Computed properties of Ta8AlGaGe2 (P422)

This crystal was built from Ta4AlGe (I422; itself a constructed crystal) by replacing 50% of the Al by Ga in an ordered pattern.

Method
r2SCAN: meta-GGA DFT (our DFT code), gave the structure
HSE06: hybrid DFT (our DFT code), relaxed for itself
PBEsol: plane-wave DFT (our DFT code), relaxed for itself
HSEsol+SOC: hybrid DFT (our DFT code), relaxed for itself

Computing times, on virtual CPUs of a shared AMD EPYC server
Method | k-points | One run
r2SCAN (our DFT code) | 6×5×5 | 86 s on 1 CPU
PBEsol (our DFT code) | 6×5×5 | 39 s on 1 CPU
rSCAN (VASP) | 6×5×5 | not given
MS-B86bl (VASP) | 6×5×5 | not given
HSE06 (our DFT code) | 6×5×5 | 85 s on 6 CPUs
HSEsol+SOC (our DFT code) | 6×5×5 | 5.4 min on 16 CPUs
One run is the wall time to compute the 12-atom cell from scratch, at fixed geometry with those k-points, plus any analysis of its bands, orbitals and charges, which differs between methods.

HSE06 tends to make a metal's bands too wide and its moments too large, so a GGA is often nearer to measurement. HSEsol+SOC tends to make a metal's bands too wide and its moments too large, so a GGA is often nearer to measurement. HSEsol is HSE06's screened hybrid on PBEsol in place of PBE. The density of states is a broadened average over interpolated bands, and can be 20% or more from the value at the Fermi level itself.

Structure
{"space_group": "P422 (No. 89)", "abc_angstrom": [6.27, 6.27, 5.122], "angles": [90, 90, 90], "sites": [["Ga", "1a", 0, 0, 0], ["Al", "1d", 0.5, 0.5, 0.5], ["Ge", "1b", 0, 0, 0.5], ["Ge", "1c", 0.5, 0.5, 0], ["Ta", "8p", 0.3402, 0.1576, 0.2503]]}

Stability
At 0 K, r2SCAN finds no imaginary vibration at the zone centre.

Properties
Property | Method and value
Formation energy (eV/atom) | r2SCAN gives −0.321, HSE06 gives −0.378, PBEsol gives −0.297
Volume per atom (Å³) | r2SCAN gives 16.78, HSE06 gives 16.78, PBEsol gives 16.54, HSEsol+SOC gives 16.46
Bulk modulus (GPa) | HSE06 gives 211, PBEsol gives 207
Density of states within 0.4 eV of E_F (states/eV per atom) | r2SCAN gives 0.54, HSE06 gives 0.43, PBEsol gives 0.60, HSEsol+SOC gives 0.41
Shear modulus (GPa) | HSE06 gives 126, PBEsol gives 120
Debye temperature from elasticity (K) | HSE06 gives 388, PBEsol gives 379

It has no band gap in r2SCAN, and the states at the Fermi level are mainly Ta d. It has none in HSE06 or HSEsol+SOC either.